Relaxed crystal structures

Ti3NbN2 (Cmcm), relaxed in r2SCAN:
{"group": "Cmcm", "cell": {"a": 6.974, "b": 7.124, "c": 6.098}, "sites": [["Ti", "4c", 0, 0.2052, 0.25], ["Ti", "8e", 0.2975, 0, 0], ["Nb", "4c", 0, 0.793, 0.25], ["N", "4a", 0, 0, 0], ["N", "4c", 0, 0.4943, 0.25]]}

Ti3VN2 (Cmcm), relaxed in r2SCAN:
{"group": "Cmcm", "cell": {"a": 6.971, "b": 6.805, "c": 5.966}, "sites": [["Ti", "4c", 0, 0.2052, 0.25], ["Ti", "8e", 0.2954, 0, 0], ["V", "4c", 0, 0.8, 0.25], ["N", "4a", 0, 0, 0], ["N", "4c", 0, 0.5067, 0.25]]}

Hf3TaN2 (Cmcm), relaxed in r2SCAN:
{"group": "Cmcm", "cell": {"a": 7.541, "b": 7.347, "c": 6.418}, "sites": [["Hf", "4c", 0, 0.2067, 0.25], ["Hf", "8e", 0.293, 0, 0], ["Ta", "4c", 0, 0.7975, 0.25], ["N", "4a", 0, 0, 0], ["N", "4c", 0, 0.5056, 0.25]]}

HfZrN (P-3m1), relaxed in r2SCAN:
{"group": "P-3m1", "cell": {"a": 3.257, "c": 10.419}, "sites": [["Hf", "2d", "1/3", "2/3", 0.121], ["Zr", "2d", "1/3", "2/3", 0.6231], ["N", "1a", 0, 0, 0], ["N", "1b", 0, 0, 0.5]]}

Zr3NbN2 (Cmcm), relaxed in r2SCAN:
{"group": "Cmcm", "cell": {"a": 7.649, "b": 7.441, "c": 6.509}, "sites": [["Zr", "4c", 0, 0.206, 0.25], ["Zr", "8e", 0.2937, 0, 0], ["Nb", "4c", 0, 0.7987, 0.25], ["N", "4a", 0, 0, 0], ["N", "4c", 0, 0.507, 0.25]]}

Hf3TaN2 (P21/m), relaxed in r2SCAN:
{"group": "P2_1/m", "cell": {"a": 5.045, "b": 6.314, "c": 5.541, "beta": 90.87}, "sites": [["Hf", "2e", 0.2543, 0.25, 0.1611], ["Hf", "4f", 0.2546, 0.0006, 0.6664], ["Ta", "2e", 0.7612, 0.25, 0.8328], ["N", "2a", 0, 0, 0], ["N", "2e", 0.5054, 0.25, 0.5057]]}

Zr3TaN2 (P21/m), relaxed in r2SCAN:
{"group": "P2_1/m", "cell": {"a": 5.16, "b": 6.42, "c": 5.531, "beta": 91.79}, "sites": [["Zr", "2e", 0.2483, 0.25, 0.1684], ["Zr", "4f", 0.2624, 0.0005, 0.6726], ["Ta", "2e", 0.7736, 0.25, 0.8278], ["N", "2a", 0, 0, 0], ["N", "2e", 0.5103, 0.25, 0.5123]]}
